Relaxed structures: amorphous Al0.8Zr0.2O1.37N0.15 on 4H-SiC

The learned potential PET-MAD made the insulator by melting and quenching. DFT then relaxed each cell, the stacks only partly.

A periodic stack with two interfaces, and hydrogen caps where the channel is cut (Al36C120H24N8O72Si120Zr9), relaxed in r2SCAN:
389
Lattice="9.2284 5.328 0 -9.2284 5.328 0 0 0 44.978" pbc="T T T"
Si 4.604 2.671 0.013
Si -3.083 5.348 0.039
Si 0.005 5.306 0.038
Si 6.14 5.327 0.026
Si -1.573 7.985 0.012
Si -6.175 5.305 0.052
Si 1.56 7.966 0.06
C -0.01 1.737 0.604
C -3.074 1.781 0.615
C -4.618 4.443 0.64
C -1.544 4.445 0.619
C 4.581 4.453 0.624
C -6.154 7.078 0.629
C -3.088 7.109 0.643
C -0.006 7.095 0.593
C 3.094 7.089 0.61
C -1.555 9.744 0.649
C 1.523 9.747 0.624
C 1.529 4.431 0.651
Si -3.073 1.778 2.504
Si -0.003 1.763 2.491
Si -4.613 4.442 2.523
Si -1.537 4.439 2.514
Si 1.537 4.437 2.523
Si 4.604 4.445 2.512
Si -6.154 7.097 2.514
Si -3.08 7.107 2.525
Si -0.003 7.102 2.516
Si 3.085 7.096 2.515
Si -1.539 9.765 2.516
Si 1.532 9.768 2.518
C -1.538 0.888 3.142
C 1.538 0.888 3.142
C -6.152 3.552 3.142
C -3.076 3.552 3.142
C 0 3.552 3.142
C 3.076 3.552 3.142
C 6.152 3.552 3.142
C -4.614 6.216 3.142
C -1.538 6.216 3.142
C 1.538 6.216 3.142
C 4.614 6.216 3.142
C 0 8.88 3.142
Si -1.538 0.888 5.036
Si 1.538 0.888 5.036
Si -6.152 3.552 5.036
Si -3.076 3.552 5.036
Si 0 3.552 5.036
Si 3.076 3.552 5.036
Si 6.152 3.552 5.036
Si -4.614 6.216 5.036
Si -1.538 6.216 5.036
Si 1.538 6.216 5.036
Si 4.614 6.216 5.036
Si 0 8.88 5.036
C -3.076 1.776 5.666
C 0 1.776 5.666
C 3.076 1.776 5.666
C -7.69 4.44 5.666
C -4.614 4.44 5.666
C -1.538 4.44 5.666
C 1.538 4.44 5.666
C 4.614 4.44 5.666
C 7.69 4.44 5.666
C -3.076 7.104 5.666
C 0 7.104 5.666
C 3.076 7.104 5.666
Si -3.076 1.776 7.554
Si 0 1.776 7.554
Si 3.076 1.776 7.554
Si -7.69 4.44 7.554
Si -4.614 4.44 7.554
Si -1.538 4.44 7.554
Si 1.538 4.44 7.554
Si 4.614 4.44 7.554
Si 7.69 4.44 7.554
Si -3.076 7.104 7.554
Si 0 7.104 7.554
Si 3.076 7.104 7.554
C 0 0 8.178
C -4.614 2.664 8.178
C -1.538 2.664 8.178
C 1.538 2.664 8.178
C 4.614 2.664 8.178
C -6.152 5.328 8.178
C -3.076 5.328 8.178
C 0 5.328 8.178
C 3.076 5.328 8.178
C 6.152 5.328 8.178
C -1.538 7.992 8.178
C 1.538 7.992 8.178
Si 0 0 10.071
Si -4.614 2.664 10.071
Si -1.538 2.664 10.071
Si 1.538 2.664 10.071
Si 4.614 2.664 10.071
Si -6.152 5.328 10.071
Si -3.076 5.328 10.071
Si 0 5.328 10.071
Si 3.076 5.328 10.071
Si 6.152 5.328 10.071
Si -1.538 7.992 10.071
Si 1.538 7.992 10.071
C -3.076 1.776 10.702
C 0 1.776 10.702
C 3.076 1.776 10.702
C -7.69 4.44 10.702
C -4.614 4.44 10.702
C -1.538 4.44 10.702
C 1.538 4.44 10.702
C 4.614 4.44 10.702
C 7.69 4.44 10.702
C -3.076 7.104 10.702
C 0 7.104 10.702
C 3.076 7.104 10.702
H -3.076 1.776 11.772
H 0 1.776 11.772
H 3.076 1.776 11.772
H -7.69 4.44 11.772
H -4.614 4.44 11.772
H -1.538 4.44 11.772
H 1.538 4.44 11.772
H 4.614 4.44 11.772
H 7.69 4.44 11.772
H -3.076 7.104 11.772
H 0 7.104 11.772
H 3.076 7.104 11.772
H -3.076 1.776 15.632
H 0 1.776 15.632
H 3.076 1.776 15.632
H -7.69 4.44 15.632
H -4.614 4.44 15.632
H -1.538 4.44 15.632
H 1.538 4.44 15.632
H 4.614 4.44 15.632
H 7.69 4.44 15.632
H -3.076 7.104 15.632
H 0 7.104 15.632
H 3.076 7.104 15.632
C -3.076 1.776 16.702
C 0 1.776 16.702
C 3.076 1.776 16.702
C -7.69 4.44 16.702
C -4.614 4.44 16.702
C -1.538 4.44 16.702
C 1.538 4.44 16.702
C 4.614 4.44 16.702
C 7.69 4.44 16.702
C -3.076 7.104 16.702
C 0 7.104 16.702
C 3.076 7.104 16.702
Si 0 0 17.333
Si -4.614 2.664 17.333
Si -1.538 2.664 17.333
Si 1.538 2.664 17.333
Si 4.614 2.664 17.333
Si -6.152 5.328 17.333
Si -3.076 5.328 17.333
Si 0 5.328 17.333
Si 3.076 5.328 17.333
Si 6.152 5.328 17.333
Si -1.538 7.992 17.333
Si 1.538 7.992 17.333
C 0 0 19.227
C -4.614 2.664 19.227
C -1.538 2.664 19.227
C 1.538 2.664 19.227
C 4.614 2.664 19.227
C -6.152 5.328 19.227
C -3.076 5.328 19.227
C 0 5.328 19.227
C 3.076 5.328 19.227
C 6.152 5.328 19.227
C -1.538 7.992 19.227
C 1.538 7.992 19.227
Si -3.076 1.776 19.85
Si 0 1.776 19.85
Si 3.076 1.776 19.85
Si -7.69 4.44 19.85
Si -4.614 4.44 19.85
Si -1.538 4.44 19.85
Si 1.538 4.44 19.85
Si 4.614 4.44 19.85
Si 7.69 4.44 19.85
Si -3.076 7.104 19.85
Si 0 7.104 19.85
Si 3.076 7.104 19.85
C -3.076 1.776 21.738
C 0 1.776 21.738
C 3.076 1.776 21.738
C -7.69 4.44 21.738
C -4.614 4.44 21.738
C -1.538 4.44 21.738
C 1.538 4.44 21.738
C 4.614 4.44 21.738
C 7.69 4.44 21.738
C -3.076 7.104 21.738
C 0 7.104 21.738
C 3.076 7.104 21.738
Si -1.538 0.888 22.369
Si 1.538 0.888 22.369
Si -6.152 3.552 22.369
Si -3.076 3.552 22.369
Si 0 3.552 22.369
Si 3.076 3.552 22.369
Si 6.152 3.552 22.369
Si -4.614 6.216 22.369
Si -1.538 6.216 22.369
Si 1.538 6.216 22.369
Si 4.614 6.216 22.369
Si 0 8.88 22.369
C -1.538 0.888 24.262
C 1.538 0.888 24.262
C -6.152 3.552 24.262
C -3.076 3.552 24.262
C 0 3.552 24.262
C 3.076 3.552 24.262
C 6.152 3.552 24.262
C -4.614 6.216 24.262
C -1.538 6.216 24.262
C 1.538 6.216 24.262
C 4.614 6.216 24.262
C 0 8.88 24.262
Si 0 1.777 24.893
Si -7.685 4.447 24.879
Si -1.544 4.432 24.91
Si 1.544 4.445 24.868
Si 4.604 4.437 24.908
Si -4.603 4.456 24.933
Si -6.151 7.102 24.879
Si -3.07 7.104 24.932
Si 0.003 7.098 24.87
Si 3.081 7.103 24.86
Si 6.148 7.102 24.879
Si -1.539 9.761 24.888
C 3.077 1.777 26.731
C 1.555 4.46 26.734
C 3.094 7.119 26.72
C 6.14 7.092 26.743
C 0.008 1.79 26.805
C -1.532 4.414 26.815
C 4.587 4.435 26.807
C -7.68 4.457 26.76
C 0.028 7.083 26.752
C -1.531 9.762 26.773
C -4.582 4.487 26.864
C -3.041 7.119 26.874
Si 1.572 2.703 27.329
Si 1.572 8.002 27.275
Si 0.002 0.013 27.373
Si -1.568 2.616 27.402
Si -4.607 2.683 27.364
Si 4.591 2.656 27.448
Si 0.028 5.291 27.361
Si 6.128 5.308 27.386
Si 3.059 5.364 27.418
Si -1.472 7.995 27.403
Si -6.159 5.366 27.461
Si -3.001 5.348 27.574
O 1.718 2.859 28.962
O 0.053 5.252 29.014
O 6.122 5.279 28.988
O 2.868 5.618 29.04
O -4.815 7.831 29.042
O 4.489 7.98 28.985
O 1.636 8.085 28.974
O -0.045 10.566 29.009
O -1.744 2.434 29.056
O -6.293 5.531 29.084
O -1.066 7.919 29.079
N -2.686 5.36 29.317
Al 3.083 7.235 29.715
Al 0.272 9.018 29.7
Al 2.952 1.781 29.895
Al 6.944 6.243 30.13
Al -1.07 6.288 30.059
Al -2.578 3.616 30.276
Zr 1.116 4.096 30.624
Al -3.657 6.096 30.813
O -3.208 2.069 31.077
O 1.587 2.063 31.184
O -1.035 3.59 31.257
O 7.529 5.113 31.342
O 0.264 5.959 31.341
O -5.074 7.018 31.341
O -2.191 7.064 31.349
O -3.794 4.426 31.422
O 3.123 7.756 31.395
O 0.422 8.759 31.387
O 2.887 4.374 31.471
Al -4.481 2.843 32.081
Al 3.931 3.245 32.256
Zr -1.611 8.841 32.331
Al 1.505 1.715 32.863
Al -0.938 3.1 32.944
Zr 1.877 8.648 32.869
O 0.626 3.957 33.127
Al 0.442 5.687 33.075
N 5.538 3.735 33.219
O -7.262 5.374 33.245
O -0.196 1.562 33.485
O 5.138 6.853 33.505
N -5.308 3.744 33.641
N 3.134 2.352 33.788
O 1.46 6.893 33.848
Al -5.559 5.541 33.897
O -3.792 6.16 33.912
O -0.214 8.905 33.869
O -2.31 3.593 34.02
Al 5.533 5.329 34.181
O -0.878 6.143 34.221
Al -4.235 7.798 34.448
Al -3.981 2.921 34.569
Al -2.378 5.315 34.587
O 7.158 5.509 34.878
Al 0.144 7.594 35.05
Al -0.381 0.71 35.074
Al 2.42 2.199 35.474
O -5.909 5.967 35.69
O 4.83 4.927 35.819
O 0.731 1.91 35.924
O 1.608 8.265 36.021
O -2.939 4.941 36.203
O -3.86 7.735 36.169
O -4.347 2.612 36.272
O -1.046 7.766 36.355
O -0.217 10.282 36.477
O 2.585 3.39 36.702
Zr 6.822 4.367 36.678
Al 3.177 7.992 36.857
Al 3.588 4.759 37.114
Zr -4.381 5.945 37.069
Al 1.17 9.541 37.24
O 2.952 6.394 37.599
Al 0.921 2.605 37.659
O 6.713 5.97 37.706
N -6.227 4.278 37.837
Zr -2.971 2.568 37.929
O -0.872 2.889 38.036
Al -0.905 7.66 38.069
O -2.423 8.47 38.429
O 0.461 8.671 38.635
O 1.273 4.095 38.704
O -2.775 4.506 38.825
O 4.287 4.64 38.782
N 1.725 1.481 38.998
O -0.311 6.368 39.007
O -4.533 6.454 39.034
O 4.895 7.44 39.238
Al 3.619 6.257 39.311
Zr -0.668 4.461 39.427
Zr -6.374 5.258 39.599
Al 1.89 3.031 39.996
Zr 5.524 3.349 40.04
Al 0.929 7.726 40.106
Al -3.342 5.49 40.211
O 2.322 6.554 40.551
O 3.374 3.344 40.922
O 1.701 9.277 40.88
O 0.448 3.525 40.951
O 6.8 4.371 40.993
O -4.757 4.811 41.019
O -2.942 7.066 40.995
O -1.775 4.96 41.123
O 0.042 7.072 41.502
Al -1.618 6.498 42.11
Al 1.533 6.375 42.344
Al 0.017 3.455 42.63
Al 7.503 4.428 42.594
Al 1.489 9.587 42.6
Al 3.103 3.481 42.655
Al -4.559 4.463 42.698
O 2.84 5.295 43.233
N -0.054 10.299 43.2
O -1.403 2.79 43.339
N 1.567 2.754 43.279
O -4.562 2.856 43.34
O -6.211 5.058 43.333
O 0.066 5.296 43.291
O -1.684 7.953 43.311
O 4.502 2.781 43.381
O 6.231 5.267 43.411
O -3.173 5.416 43.358
O 1.678 7.905 43.353
Si -1.534 2.651 44.948
Si -0.038 10.607 44.896
Si 1.531 2.628 44.961
Si -4.588 2.666 44.951
Si 3.04 5.324 44.972

A periodic stack with two interfaces, and hydrogen caps where the channel is cut (Al36C120H24N8O72Si120Zr9), relaxed in r2SCAN:
389
Lattice="9.2284 5.328 0 -9.2284 5.328 0 0 0 45.0644" pbc="T T T"
Si -1.524 2.646 0.005
Si -4.615 2.678 0.001
Si 1.545 2.695 0.032
Si -3.084 5.329 0.035
Si -0.003 5.314 -0.004
Si 3.082 5.347 0.001
Si -1.501 7.971 0.033
Si 1.565 7.96 0.003
Si 0.019 10.6 0.076
C -3.069 1.795 0.629
C 0.02 1.751 0.619
C 3.075 1.785 0.625
C -1.544 4.425 0.618
C 4.647 4.44 0.571
C -4.632 4.461 0.604
C 1.535 4.454 0.644
C -3.064 7.11 0.625
C 0.022 7.081 0.648
C 3.092 7.108 0.649
C -1.531 9.749 0.643
C 1.56 9.748 0.629
Si -3.076 1.78 2.509
Si 0.005 1.77 2.518
Si 3.075 1.777 2.513
Si -7.683 4.436 2.519
Si -4.62 4.444 2.505
Si -1.541 4.434 2.513
Si 1.537 4.446 2.519
Si 4.624 4.439 2.489
Si -3.074 7.109 2.517
Si 0.008 7.096 2.52
Si 3.077 7.103 2.518
Si -1.54 9.762 2.523
C -1.538 0.888 3.142
C 1.538 0.888 3.142
C -6.152 3.552 3.142
C -3.076 3.552 3.142
C 0 3.552 3.142
C 3.076 3.552 3.142
C 6.152 3.552 3.142
C -4.614 6.216 3.142
C -1.538 6.216 3.142
C 1.538 6.216 3.142
C 4.614 6.216 3.142
C 0 8.88 3.142
Si -1.538 0.888 5.036
Si 1.538 0.888 5.036
Si -6.152 3.552 5.036
Si -3.076 3.552 5.036
Si 0 3.552 5.036
Si 3.076 3.552 5.036
Si 6.152 3.552 5.036
Si -4.614 6.216 5.036
Si -1.538 6.216 5.036
Si 1.538 6.216 5.036
Si 4.614 6.216 5.036
Si 0 8.88 5.036
C -3.076 1.776 5.666
C 0 1.776 5.666
C 3.076 1.776 5.666
C -7.69 4.44 5.666
C -4.614 4.44 5.666
C -1.538 4.44 5.666
C 1.538 4.44 5.666
C 4.614 4.44 5.666
C 7.69 4.44 5.666
C -3.076 7.104 5.666
C 0 7.104 5.666
C 3.076 7.104 5.666
Si -3.076 1.776 7.554
Si 0 1.776 7.554
Si 3.076 1.776 7.554
Si -7.69 4.44 7.554
Si -4.614 4.44 7.554
Si -1.538 4.44 7.554
Si 1.538 4.44 7.554
Si 4.614 4.44 7.554
Si 7.69 4.44 7.554
Si -3.076 7.104 7.554
Si 0 7.104 7.554
Si 3.076 7.104 7.554
C 0 0 8.178
C -4.614 2.664 8.178
C -1.538 2.664 8.178
C 1.538 2.664 8.178
C 4.614 2.664 8.178
C -6.152 5.328 8.178
C -3.076 5.328 8.178
C 0 5.328 8.178
C 3.076 5.328 8.178
C 6.152 5.328 8.178
C -1.538 7.992 8.178
C 1.538 7.992 8.178
Si 0 0 10.071
Si -4.614 2.664 10.071
Si -1.538 2.664 10.071
Si 1.538 2.664 10.071
Si 4.614 2.664 10.071
Si -6.152 5.328 10.071
Si -3.076 5.328 10.071
Si 0 5.328 10.071
Si 3.076 5.328 10.071
Si 6.152 5.328 10.071
Si -1.538 7.992 10.071
Si 1.538 7.992 10.071
C -3.076 1.776 10.702
C 0 1.776 10.702
C 3.076 1.776 10.702
C -7.69 4.44 10.702
C -4.614 4.44 10.702
C -1.538 4.44 10.702
C 1.538 4.44 10.702
C 4.614 4.44 10.702
C 7.69 4.44 10.702
C -3.076 7.104 10.702
C 0 7.104 10.702
C 3.076 7.104 10.702
H -3.076 1.776 11.772
H 0 1.776 11.772
H 3.076 1.776 11.772
H -7.69 4.44 11.772
H -4.614 4.44 11.772
H -1.538 4.44 11.772
H 1.538 4.44 11.772
H 4.614 4.44 11.772
H 7.69 4.44 11.772
H -3.076 7.104 11.772
H 0 7.104 11.772
H 3.076 7.104 11.772
H -3.076 1.776 15.632
H 0 1.776 15.632
H 3.076 1.776 15.632
H -7.69 4.44 15.632
H -4.614 4.44 15.632
H -1.538 4.44 15.632
H 1.538 4.44 15.632
H 4.614 4.44 15.632
H 7.69 4.44 15.632
H -3.076 7.104 15.632
H 0 7.104 15.632
H 3.076 7.104 15.632
C -3.076 1.776 16.702
C 0 1.776 16.702
C 3.076 1.776 16.702
C -7.69 4.44 16.702
C -4.614 4.44 16.702
C -1.538 4.44 16.702
C 1.538 4.44 16.702
C 4.614 4.44 16.702
C 7.69 4.44 16.702
C -3.076 7.104 16.702
C 0 7.104 16.702
C 3.076 7.104 16.702
Si 0 0 17.333
Si -4.614 2.664 17.333
Si -1.538 2.664 17.333
Si 1.538 2.664 17.333
Si 4.614 2.664 17.333
Si -6.152 5.328 17.333
Si -3.076 5.328 17.333
Si 0 5.328 17.333
Si 3.076 5.328 17.333
Si 6.152 5.328 17.333
Si -1.538 7.992 17.333
Si 1.538 7.992 17.333
C 0 0 19.227
C -4.614 2.664 19.227
C -1.538 2.664 19.227
C 1.538 2.664 19.227
C 4.614 2.664 19.227
C -6.152 5.328 19.227
C -3.076 5.328 19.227
C 0 5.328 19.227
C 3.076 5.328 19.227
C 6.152 5.328 19.227
C -1.538 7.992 19.227
C 1.538 7.992 19.227
Si -3.076 1.776 19.85
Si 0 1.776 19.85
Si 3.076 1.776 19.85
Si -7.69 4.44 19.85
Si -4.614 4.44 19.85
Si -1.538 4.44 19.85
Si 1.538 4.44 19.85
Si 4.614 4.44 19.85
Si 7.69 4.44 19.85
Si -3.076 7.104 19.85
Si 0 7.104 19.85
Si 3.076 7.104 19.85
C -3.076 1.776 21.738
C 0 1.776 21.738
C 3.076 1.776 21.738
C -7.69 4.44 21.738
C -4.614 4.44 21.738
C -1.538 4.44 21.738
C 1.538 4.44 21.738
C 4.614 4.44 21.738
C 7.69 4.44 21.738
C -3.076 7.104 21.738
C 0 7.104 21.738
C 3.076 7.104 21.738
Si -1.538 0.888 22.369
Si 1.538 0.888 22.369
Si -6.152 3.552 22.369
Si -3.076 3.552 22.369
Si 0 3.552 22.369
Si 3.076 3.552 22.369
Si 6.152 3.552 22.369
Si -4.614 6.216 22.369
Si -1.538 6.216 22.369
Si 1.538 6.216 22.369
Si 4.614 6.216 22.369
Si 0 8.88 22.369
C -1.538 0.888 24.262
C 1.538 0.888 24.262
C -6.152 3.552 24.262
C -3.076 3.552 24.262
C 0 3.552 24.262
C 3.076 3.552 24.262
C 6.152 3.552 24.262
C -4.614 6.216 24.262
C -1.538 6.216 24.262
C 1.538 6.216 24.262
C 4.614 6.216 24.262
C 0 8.88 24.262
Si -0.004 1.777 24.875
Si -4.616 4.436 24.867
Si -1.534 4.436 24.869
Si 1.537 4.448 24.901
Si 4.606 4.437 24.9
Si -6.148 7.103 24.889
Si -3.081 7.101 24.876
Si 0.006 7.112 24.896
Si 3.064 7.11 24.912
Si 6.155 7.089 24.889
Si -1.539 9.766 24.902
Si 1.536 9.766 24.897
C -4.62 4.42 26.729
C -1.542 4.432 26.749
C -3.095 7.088 26.746
C -0.014 1.788 26.754
C 4.589 4.419 26.776
C -7.707 4.465 26.807
C 1.518 4.462 26.799
C -6.156 7.094 26.781
C -0.006 7.133 26.796
C 3.043 7.128 26.793
C 6.165 7.058 26.782
C -1.538 9.758 26.837
Si -3.099 5.3 27.318
Si -0.006 0.04 27.388
Si -1.553 2.664 27.369
Si 1.545 2.679 27.368
Si -6.133 5.317 27.367
Si 6.115 5.265 27.424
Si -0.035 5.354 27.369
Si -4.634 7.967 27.425
Si -1.574 7.961 27.387
Si 4.627 7.964 27.366
Si 3.072 5.338 27.476
Si 1.515 8.049 27.508
O 1.457 2.614 28.975
O -6.051 5.151 28.998
O -3.01 5.191 28.953
O -0.127 5.597 29.042
O 0.009 0.235 29.094
O -1.476 2.675 29.054
O 5.968 5.028 29.088
O -4.56 7.868 29.055
O -1.745 7.851 29.052
N 4.755 7.9 29.051
N 3.067 5.465 29.159
N 1.473 8.161 29.332
Al 0.046 2.001 29.725
Al 1.499 6.172 29.798
Al -1.821 6.08 29.926
Al 4.647 6.218 29.963
Al -3.269 8.633 29.991
Al 3.31 8.585 29.994
Al -3.137 3.376 30.217
Al 0.488 9.642 30.349
Al -5.583 5.725 30.596
O -4.677 4.272 30.969
O -1.831 4.554 31.011
O 6.132 6.893 30.993
O -2.831 7.13 31.068
O 3.253 7.185 31.142
O -7.36 5.198 31.181
O 0.473 2.366 31.408
O 0.931 5.705 31.415
O 5.321 4.3 31.494
N -0.846 9.691 31.633
O -5.675 6.956 31.846
Al 6.835 5.448 31.853
Al 1.777 1.384 32.147
Al 2.108 6.671 32.33
Zr -0.465 4.143 32.382
Zr -3.646 7.288 32.903
Al 4.522 4.867 33.156
Al -0.387 8.747 33.208
O -1.572 2.878 33.269
O 1.068 7.673 33.34
O 2.957 5.613 33.402
N 6.144 5.627 33.596
O 1.455 1.638 33.859
O 4.278 3.26 33.931
O -3.304 5.63 33.937
O -0.478 5.397 33.957
N -1.985 8.009 34
Al -2.532 1.922 34.312
O -0.094 9.886 34.598
Al -1.711 6.276 34.955
Al 0.356 0.872 35.083
O -3.85 2.84 35.08
Zr 1.312 6.269 35.086
Zr 2.703 2.784 35.244
Zr 7.089 4.516 35.261
Al -3.963 4.621 35.273
O -1.341 1.219 35.458
O 1.709 4.349 35.523
O -5.442 5.352 35.779
O 2.802 7.081 35.881
O -0.381 6.876 36.112
O 5.267 5.433 36.213
O -2.595 5.227 36.3
Al 4.475 7.096 36.284
O 1.392 1.491 36.392
O 3.96 2.579 36.829
O -2.188 8.722 36.95
Al -5.618 6.19 37.27
Al -0.753 7.571 37.741
O 4.658 7.961 37.732
Zr 5.131 4.126 37.82
Al -2.758 5.164 38.086
Al 0.975 1.803 38.156
O 0.872 3.52 38.396
O 3.403 4.781 38.533
O -4.385 5.741 38.472
O 0.809 6.856 38.57
O -0.298 0.84 38.697
O -6.738 6.248 38.679
O -1.816 6.494 38.709
O 5.985 5.789 38.866
Al -3.523 2.183 38.982
O -2.596 3.736 39.108
O -0.655 8.729 39.2
Zr 1.634 5.064 39.272
O -3.355 8.704 39.649
Al -5.474 5.826 39.891
Al -0.331 10.372 39.959
Al -2.022 7.587 40.128
Al 0.905 7.911 40.092
Al 5.927 4.99 40.43
O 2.304 6.956 40.661
O -3.729 2.215 40.808
Al -3.018 3.882 40.872
O -4.535 4.833 41.064
O 7.517 5.176 41.123
N 1.022 9.631 41.069
O 1.41 4.126 41.161
O 4.384 5.017 41.221
O -0.451 7.292 41.248
O -6.037 6.823 41.285
O -2.923 6.79 41.43
O -1.464 4.389 41.519
O 0.183 1.618 41.673
Al -7.591 5.848 42.064
Zr 3.723 6.859 42.06
Zr 3.132 3.711 42.208
Al 0.004 3.462 42.272
Al -1.514 6.078 42.415
Al -4.461 6.209 42.375
Al 0.143 8.621 42.531
Al -1.293 0.851 42.583
O -1.327 2.522 43.418
O -4.683 2.712 43.446
O 1.532 2.849 43.443
O -0.164 5.216 43.414
N 3.086 5.351 43.374
O -6.241 5.483 43.364
O 6.464 5.541 43.431
O -4.712 7.826 43.386
O 1.532 7.977 43.43
O 0.009 10.428 43.446
O -3.108 5.474 43.456
O -1.307 7.866 43.455
Si -6.177 5.345 45.029
Si 6.2 5.362 45.022
Si -4.606 7.979 45.058
